Relaxed structures from a DFT study of CH3C(O)CHCCH adsorbed on Sc/Si-terminated ScSi(010) (axes c < a < b)

They can include metastable forms and reference structures, such as a clean host or a free molecule. Learned potentials proposed many of the starting structures, and made any amorphous part.

A slab (C5H5OSc32Si32), relaxed in rev-vdW-DF2 with the first 32 atoms held:
75
Lattice="10.8048 0 0 -0.896 10.7675 0 0 0 25" pbc="T T F"
Sc 0.619 0.673 6
Sc 6.022 0.673 6
Sc 3.096 3.365 6
Sc 8.499 3.365 6
Sc 0.171 6.057 6
Sc 5.574 6.057 6
Sc 2.648 8.749 6
Sc 8.051 8.749 6
Si 3.321 0.673 6.562
Si 8.723 0.673 6.562
Si 0.395 3.365 6.562
Si 5.798 3.365 6.562
Si 2.873 6.057 6.562
Si 8.275 6.057 6.562
Si -0.053 8.749 6.562
Si 5.35 8.749 6.562
Si 4.559 2.019 8.182
Si 9.961 2.019 8.182
Si 1.634 4.711 8.182
Si 7.036 4.711 8.182
Si 4.111 7.403 8.182
Si 9.514 7.403 8.182
Si 1.186 10.095 8.182
Si 6.588 10.095 8.182
Sc 1.858 2.019 8.744
Sc 7.26 2.019 8.744
Sc 4.335 4.711 8.744
Sc 9.738 4.711 8.744
Sc 1.41 7.403 8.744
Sc 6.812 7.403 8.744
Sc 3.887 10.095 8.744
Sc 9.289 10.095 8.744
Sc 4.583 2.037 10.925
Sc 7.026 4.73 10.925
Sc 4.104 7.41 10.933
Sc 9.509 7.386 10.941
Sc 1.203 10.078 10.945
Sc 6.59 10.108 10.946
Sc 9.975 2.018 10.955
Sc 1.625 4.718 10.957
Si 7.262 2.032 11.479
Si 1.914 2.062 11.474
Si 4.323 4.721 11.497
Si 9.739 4.715 11.51
Si 1.401 7.398 11.521
Si 6.807 7.42 11.503
Si 9.265 10.05 11.45
Si 3.899 10.101 11.506
Si 0.677 0.627 12.895
Si 6.064 0.69 13.14
Si 8.443 3.413 13.073
Si 2.665 8.728 13.13
Si 3.081 3.382 13.167
Si 0.165 6.034 13.202
Si 5.561 6.073 13.158
Si 8.041 8.756 13.159
Sc 5.787 3.387 13.573
Sc 2.876 6.058 13.6
Sc 8.254 6.068 13.581
Sc 5.352 8.76 13.592
Sc 3.377 0.679 13.701
Sc 8.837 0.765 13.656
Sc -0.064 8.783 13.669
Sc 0.283 3.193 13.753
C 0.293 0.564 14.793
C 10.277 1.621 15.214
O 3.056 0.262 15.636
C -0.073 10.263 15.683
C 1.251 10.207 16.094
H 10.035 1.68 16.291
H -0.809 9.738 16.309
H 2.538 8.611 16.695
C 1.725 9.22 17.123
H 0.921 8.558 17.469
H 2.145 9.765 17.982

A slab (C5H5OSc32Si32), relaxed in rev-vdW-DF2 with the first 32 atoms held:
75
Lattice="10.8048 0 0 -0.896 10.7675 0 0 0 25" pbc="T T F"
Sc 0.619 0.673 6
Sc 6.022 0.673 6
Sc 3.096 3.365 6
Sc 8.499 3.365 6
Sc 0.171 6.057 6
Sc 5.574 6.057 6
Sc 2.648 8.749 6
Sc 8.051 8.749 6
Si 3.321 0.673 6.562
Si 8.723 0.673 6.562
Si 0.395 3.365 6.562
Si 5.798 3.365 6.562
Si 2.873 6.057 6.562
Si 8.275 6.057 6.562
Si -0.053 8.749 6.562
Si 5.35 8.749 6.562
Si 4.559 2.019 8.182
Si 9.961 2.019 8.182
Si 1.634 4.711 8.182
Si 7.036 4.711 8.182
Si 4.111 7.403 8.182
Si 9.514 7.403 8.182
Si 1.186 10.095 8.182
Si 6.588 10.095 8.182
Sc 1.858 2.019 8.744
Sc 7.26 2.019 8.744
Sc 4.335 4.711 8.744
Sc 9.738 4.711 8.744
Sc 1.41 7.403 8.744
Sc 6.812 7.403 8.744
Sc 3.887 10.095 8.744
Sc 9.289 10.095 8.744
Sc 4.531 2.008 10.921
Sc 1.63 4.701 10.925
Sc 4.103 7.367 10.933
Sc 9.505 7.403 10.922
Sc 1.158 10.094 10.944
Sc 6.594 10.075 10.929
Sc 9.954 2.022 10.984
Sc 7.042 4.711 10.956
Si 3.823 10.02 11.448
Si 1.844 2 11.526
Si 7.281 2.049 11.479
Si 4.318 4.698 11.495
Si 9.732 4.709 11.481
Si 1.399 7.397 11.486
Si 6.804 7.388 11.511
Si 9.279 10.089 11.527
Si 6.03 0.64 12.899
Si 0.165 6.051 13.125
Si 2.612 8.734 13.123
Si 8.048 8.707 13.149
Si 0.628 0.659 13.21
Si 3.062 3.351 13.153
Si 5.562 6.041 13.15
Si 8.459 3.318 13.412
Sc 5.758 3.32 13.58
Sc 0.342 3.366 13.581
Sc 2.86 6.047 13.579
Sc 8.277 6.003 13.574
Sc -0.064 8.73 13.586
Sc 8.634 0.631 13.665
Sc 3.397 0.669 13.691
Sc 5.32 8.751 13.71
C 6.428 1.316 14.641
C 7.479 2.313 14.801
O 4.964 9.345 15.57
C 5.47 0.919 15.691
H 7.731 2.661 15.816
C 4.323 10.379 16.084
H 5.077 1.704 16.354
H 2.608 9.33 16.848
C 3.369 10.047 17.198
H 3.763 0.172 17.595
H 3.921 9.551 18.013

A slab (C5H5OSc32Si32), relaxed in rev-vdW-DF2 with the first 32 atoms held:
75
Lattice="10.8048 0 0 -0.896 10.7675 0 0 0 25" pbc="T T F"
Sc 0.619 0.673 6
Sc 6.022 0.673 6
Sc 3.096 3.365 6
Sc 8.499 3.365 6
Sc 0.171 6.057 6
Sc 5.574 6.057 6
Sc 2.648 8.749 6
Sc 8.051 8.749 6
Si 3.321 0.673 6.562
Si 8.723 0.673 6.562
Si 0.395 3.365 6.562
Si 5.798 3.365 6.562
Si 2.873 6.057 6.562
Si 8.275 6.057 6.562
Si -0.053 8.749 6.562
Si 5.35 8.749 6.562
Si 4.559 2.019 8.182
Si 9.961 2.019 8.182
Si 1.634 4.711 8.182
Si 7.036 4.711 8.182
Si 4.111 7.403 8.182
Si 9.514 7.403 8.182
Si 1.186 10.095 8.182
Si 6.588 10.095 8.182
Sc 1.858 2.019 8.744
Sc 7.26 2.019 8.744
Sc 4.335 4.711 8.744
Sc 9.738 4.711 8.744
Sc 1.41 7.403 8.744
Sc 6.812 7.403 8.744
Sc 3.887 10.095 8.744
Sc 9.289 10.095 8.744
Sc 4.54 2.037 10.922
Sc 9.946 2.027 10.947
Sc 1.631 4.713 10.916
Sc 7.025 4.679 10.922
Sc 4.102 7.418 10.947
Sc 9.534 7.384 10.922
Sc 1.217 10.109 10.922
Sc 6.61 10.075 10.966
Si 1.837 2.024 11.491
Si 7.256 2.009 11.475
Si 4.328 4.731 11.491
Si 6.8 7.346 11.492
Si 3.897 10.1 11.475
Si 9.345 10.111 11.492
Si 9.734 4.723 11.557
Si 1.397 7.405 11.557
Si 8.177 8.633 13.003
Si 5.958 0.732 13.053
Si 3.069 3.39 13.138
Si 0.586 0.708 13.173
Si 8.473 3.297 13.162
Si 5.537 6.087 13.173
Si 2.715 8.78 13.162
Si 0.122 6.102 13.376
Sc 3.304 0.699 13.564
Sc 0.381 3.384 13.593
Sc 5.771 3.379 13.564
Sc 8.232 5.992 13.599
Sc 2.853 6.069 13.593
Sc 0.009 8.797 13.599
Sc 8.604 0.536 13.705
Sc 5.477 8.878 13.705
C 8.851 8.013 14.703
C 9.933 7.017 14.755
O 6.696 9.995 15.134
H -0.54 6.711 15.759
C 8.334 8.495 15.988
C 7.347 9.404 16.188
H 8.798 8.075 16.886
C 6.869 9.855 17.532
H 7.897 0.177 17.648
H 5.79 9.656 17.651
H 7.412 9.349 18.341

A slab (C5H5OSc32Si32), relaxed in rev-vdW-DF2 with the first 32 atoms held:
75
Lattice="10.8048 0 0 -0.896 10.7675 0 0 0 25" pbc="T T F"
Sc 0.619 0.673 6
Sc 6.022 0.673 6
Sc 3.096 3.365 6
Sc 8.499 3.365 6
Sc 0.171 6.057 6
Sc 5.574 6.057 6
Sc 2.648 8.749 6
Sc 8.051 8.749 6
Si 3.321 0.673 6.562
Si 8.723 0.673 6.562
Si 0.395 3.365 6.562
Si 5.798 3.365 6.562
Si 2.873 6.057 6.562
Si 8.275 6.057 6.562
Si -0.053 8.749 6.562
Si 5.35 8.749 6.562
Si 4.559 2.019 8.182
Si 9.961 2.019 8.182
Si 1.634 4.711 8.182
Si 7.036 4.711 8.182
Si 4.111 7.403 8.182
Si 9.514 7.403 8.182
Si 1.186 10.095 8.182
Si 6.588 10.095 8.182
Sc 1.858 2.019 8.744
Sc 7.26 2.019 8.744
Sc 4.335 4.711 8.744
Sc 9.738 4.711 8.744
Sc 1.41 7.403 8.744
Sc 6.812 7.403 8.744
Sc 3.887 10.095 8.744
Sc 9.289 10.095 8.744
Sc 4.556 2.002 10.935
Sc 9.958 2.054 10.942
Sc 1.611 4.716 10.936
Sc 7.017 4.692 10.926
Sc 4.104 7.394 10.936
Sc 1.213 10.095 10.948
Sc 6.604 10.092 10.943
Sc 9.535 7.416 10.967
Si 9.333 10.164 11.443
Si 1.852 2.023 11.497
Si 7.26 2.023 11.502
Si 4.316 4.703 11.471
Si 9.716 4.73 11.512
Si 1.419 7.407 11.535
Si 6.793 7.384 11.461
Si 3.902 10.075 11.51
Si 8.138 8.769 12.976
Si 0.634 0.686 13.141
Si 6.002 0.674 13.124
Si 5.522 6.022 13.11
Si 3.087 3.365 13.154
Si 8.49 3.377 13.169
Si 0.173 6.03 13.151
Si 2.711 8.743 13.19
Sc 8.669 0.574 13.606
Sc 3.32 0.684 13.587
Sc 0.392 3.36 13.594
Sc 5.781 3.366 13.569
Sc 2.868 6.038 13.592
Sc 8.204 6.14 13.662
Sc 5.532 8.753 13.719
Sc -0.01 8.748 13.757
C 7.648 9.462 14.749
C 7.42 8.055 14.889
O -0.566 8.257 15.627
H 8.176 10.012 15.572
C 8.125 7.192 15.826
C 9.471 7.35 16.175
H 7.571 6.398 16.347
H 0.203 5.978 16.74
C 10.131 6.471 17.197
H 9.449 5.707 17.592
H -0.3 7.088 18.03

A slab (C5H5OSc32Si32), relaxed in rev-vdW-DF2 with the first 32 atoms held:
75
Lattice="10.8048 0 0 -0.896 10.7675 0 0 0 25" pbc="T T F"
Sc 0.619 0.673 6
Sc 6.022 0.673 6
Sc 3.096 3.365 6
Sc 8.499 3.365 6
Sc 0.171 6.057 6
Sc 5.574 6.057 6
Sc 2.648 8.749 6
Sc 8.051 8.749 6
Si 3.321 0.673 6.562
Si 8.723 0.673 6.562
Si 0.395 3.365 6.562
Si 5.798 3.365 6.562
Si 2.873 6.057 6.562
Si 8.275 6.057 6.562
Si -0.053 8.749 6.562
Si 5.35 8.749 6.562
Si 4.559 2.019 8.182
Si 9.961 2.019 8.182
Si 1.634 4.711 8.182
Si 7.036 4.711 8.182
Si 4.111 7.403 8.182
Si 9.514 7.403 8.182
Si 1.186 10.095 8.182
Si 6.588 10.095 8.182
Sc 1.858 2.019 8.744
Sc 7.26 2.019 8.744
Sc 4.335 4.711 8.744
Sc 9.738 4.711 8.744
Sc 1.41 7.403 8.744
Sc 6.812 7.403 8.744
Sc 3.887 10.095 8.744
Sc 9.289 10.095 8.744
Sc 4.546 2.059 10.925
Sc 1.633 4.703 10.941
Sc 4.144 7.423 10.931
Sc 9.515 7.408 10.938
Sc 1.199 10.126 10.934
Sc 6.63 10.089 10.924
Sc 9.961 1.994 10.982
Sc 7.009 4.706 10.967
Si 7.245 2.007 11.449
Si 1.466 7.459 11.449
Si 3.92 10.136 11.443
Si 1.858 2.027 11.539
Si 4.316 4.743 11.533
Si 9.687 4.657 11.451
Si 6.823 7.41 11.513
Si 9.33 10.078 11.544
Si 0.145 5.989 12.909
Si 2.724 8.854 13.041
Si 6.031 0.685 13.114
Si 0.645 0.618 13.234
Si 3.104 3.413 13.191
Si 5.546 6.075 13.196
Si 8.093 8.758 13.171
Si 8.491 3.343 13.282
Sc 3.351 0.701 13.579
Sc 8.716 0.685 13.584
Sc 0.386 3.397 13.648
Sc 5.817 3.362 13.576
Sc 8.291 6.065 13.613
Sc 5.37 8.774 13.567
Sc 2.765 6.178 13.706
Sc 0.071 8.573 13.77
C 9.342 4.298 14.741
C 10.286 5.408 14.664
O 1.681 7.187 15.148
H 8.973 3.99 15.733
C -0.489 6.442 15.676
C 0.573 7.318 15.891
H 9.485 6.49 16.396
H 0.968 9.286 16.729
C 0.651 8.278 17.047
H -0.318 8.363 17.557
H 1.405 7.929 17.774
